Relaxed point defects in CdCaO2 (I41/amd)

Each is one defect in a periodic cell, named by the atoms that it adds and removes. Nearby atoms may have rearranged, and its site needn't be the most stable one. Unless it was free, the lattice is the bulk crystal's, which may come from another functional.

One O vacancy (Ca16Cd16O31, charge +2), relaxed in HSE06:
63
Lattice="-9.5187 0 0 0 -9.5187 0 -4.7594 -4.7594 9.4314" pbc="T T T"
O -7.215 -9.517 0.035
O -2.304 -9.517 0.034
O -9.519 -7.198 0.038
O -4.759 -7.171 0.039
Cd -4.76 -4.758 0.002
O -9.52 -2.316 0.042
O -4.76 -2.344 0.038
O -4.759 -9.516 2.343
O -9.519 -4.758 2.342
O -4.76 -4.76 2.325
Ca -6.991 -9.518 2.359
Ca -2.528 -9.518 2.359
O -7.213 -7.183 2.363
O -2.306 -7.181 2.363
Cd -4.759 -7.111 2.356
Cd -9.518 -7.003 2.351
Ca -7.133 -4.758 2.353
Ca -2.386 -4.758 2.352
Cd -9.519 -2.513 2.351
Cd -4.76 -2.405 2.356
O -7.209 -2.336 2.363
O -2.309 -2.335 2.364
Cd -11.896 -11.897 4.717
Cd -7.141 -11.898 4.718
O -9.518 -11.848 4.657
O -11.865 -9.517 4.691
O -7.173 -9.517 4.692
Ca -4.76 -9.517 4.747
O -9.518 -7.186 4.66
Cd -11.896 -7.137 4.718
Cd -7.142 -7.137 4.718
O -4.76 -7.147 4.669
O -11.887 -4.758 4.702
Ca -9.519 -4.758 4.725
O -7.15 -4.758 4.702
Ca -4.76 -4.758 4.694
O -4.76 -2.368 4.669
Ca -9.519 -9.516 4.892
Ca -4.759 -11.899 7.046
Ca -4.759 -7.135 7.047
Cd -11.897 -4.758 7.045
Cd -7.141 -4.758 7.045
O -4.759 -4.758 7.014
O -11.896 -11.9 7.062
Ca -9.519 -11.915 7.095
O -7.142 -11.901 7.062
Cd -11.913 -9.517 7.086
O -9.519 -9.518 7.123
Cd -7.125 -9.517 7.086
O -4.759 -9.517 7.084
O -11.897 -7.134 7.063
Ca -9.519 -7.12 7.095
O -7.142 -7.134 7.063
O -9.52 -4.758 7.086
Cd -4.759 -4.757 9.262
Ca -11.908 -11.901 9.427
Ca -7.13 -11.901 9.427
O -11.92 -9.517 9.429
O -7.118 -9.517 9.428
Cd -4.759 -9.517 9.401
Ca -11.908 -7.132 9.427
Ca -7.131 -7.133 9.427
Cd -9.519 -4.758 9.401

One O vacancy (Ca16Cd16O31, charge +1, atomic moments summing to 0.5 μB), relaxed in HSE06:
63
Lattice="-9.5187 0 0 0 -9.5187 0 -4.7594 -4.7594 9.4314" pbc="T T T"
O -7.165 -9.518 0.013
O -2.352 -9.517 0.013
O -4.759 -7.153 0.018
O -9.519 -7.14 0.005
O -9.52 -2.372 0.007
O -4.759 -2.362 0.017
Cd -9.519 -7.082 2.342
O -9.518 -4.759 2.348
O -4.759 -4.758 2.343
Cd -9.518 -2.435 2.342
Ca -7.029 -9.516 2.35
O -4.759 -9.517 2.35
Ca -2.488 -9.519 2.351
O -7.169 -7.164 2.361
O -2.349 -7.163 2.36
Cd -4.758 -7.115 2.355
Ca -7.138 -4.759 2.354
Ca -2.381 -4.757 2.353
O -7.17 -2.353 2.36
Cd -4.761 -2.401 2.354
O -2.349 -2.352 2.359
O -9.519 -11.867 4.679
O -11.876 -9.517 4.694
O -7.164 -9.518 4.694
Ca -4.759 -9.517 4.737
O -9.518 -7.168 4.68
Cd -7.14 -7.136 4.715
O -4.76 -7.142 4.69
Cd -2.379 -7.136 4.715
O -11.894 -4.757 4.711
Ca -9.519 -4.757 4.715
O -7.144 -4.757 4.712
Ca -4.76 -4.757 4.711
Cd -7.14 -2.379 4.715
O -4.759 -2.372 4.69
Cd -2.38 -2.379 4.714
Ca -9.52 -9.518 4.828
O -11.895 -11.896 7.061
Ca -9.519 -11.911 7.083
O -7.142 -11.897 7.061
Ca -4.759 -11.901 7.062
Cd -11.91 -9.517 7.08
O -9.519 -9.517 7.091
Cd -7.128 -9.517 7.079
O -4.76 -9.517 7.072
O -11.896 -7.139 7.061
Ca -9.519 -7.124 7.083
O -7.142 -7.138 7.06
Ca -4.759 -7.134 7.061
Cd -11.901 -4.758 7.061
O -9.52 -4.76 7.074
Cd -7.136 -4.758 7.061
O -4.759 -4.758 7.072
Ca -11.903 -11.896 9.424
Ca -7.135 -11.896 9.424
O -11.9 -9.516 9.426
Cd -9.519 -9.517 9.43
O -7.139 -9.517 9.425
Cd -4.759 -9.516 9.411
Ca -11.903 -7.138 9.424
Ca -7.136 -7.138 9.424
Cd -9.518 -4.758 9.405
Cd -4.759 -4.757 9.392

One O vacancy (Ca16Cd16O31), relaxed in HSE06:
63
Lattice="-9.5187 0 0 0 -9.5187 0 -4.7594 -4.7594 9.4314" pbc="T T T"
O -4.759 -7.137 -0.001
Cd -9.519 -9.516 0.206
Ca -7.032 -9.516 2.342
Ca -2.485 -9.519 2.344
Cd -9.519 -7.199 2.32
Cd -4.757 -7.11 2.349
Cd -4.761 -2.405 2.348
Cd -9.518 -2.328 2.321
O -4.759 -9.518 2.362
O -7.132 -7.154 2.358
O -2.384 -7.153 2.357
O -9.519 -4.759 2.357
Ca -7.151 -4.76 2.352
O -4.759 -4.757 2.364
Ca -2.367 -4.757 2.35
O -7.137 -2.362 2.357
O -2.383 -2.361 2.354
O -9.519 -11.872 4.689
O -11.88 -9.517 4.689
O -7.161 -9.518 4.689
Ca -4.759 -9.517 4.734
O -9.518 -7.161 4.689
Cd -7.14 -7.135 4.709
O -4.76 -7.136 4.704
Cd -2.379 -7.133 4.709
Ca -9.519 -4.756 4.697
O -7.137 -4.756 4.718
Ca -4.76 -4.757 4.723
O -2.382 -4.756 4.717
Cd -7.139 -2.381 4.71
O -4.759 -2.376 4.702
Cd -2.38 -2.381 4.709
Ca -9.52 -9.519 4.795
O -4.761 -9.516 7.047
O -11.892 -11.89 7.056
Ca -9.52 -11.913 7.074
O -7.145 -11.892 7.056
Ca -4.759 -11.91 7.075
Cd -11.913 -9.517 7.076
O -9.519 -9.517 7.066
Cd -7.125 -9.517 7.075
O -11.893 -7.145 7.055
Ca -9.519 -7.124 7.074
O -7.144 -7.143 7.055
Ca -4.759 -7.126 7.073
Cd -11.917 -4.759 7.08
O -9.52 -4.762 7.051
Cd -7.121 -4.759 7.079
O -4.758 -4.758 7.126
Ca -11.904 -11.892 9.419
Ca -7.135 -11.891 9.418
O -4.761 -11.818 9.394
O -11.872 -9.516 9.424
Cd -9.519 -9.517 9.428
O -7.167 -9.516 9.422
Cd -4.76 -9.516 9.423
O -4.761 -7.209 9.397
Ca -11.903 -7.142 9.419
O -9.518 -7.138 9.429
Ca -7.136 -7.141 9.418
O -11.865 -4.76 9.427
Cd -9.518 -4.757 9.399
O -7.169 -4.757 9.427
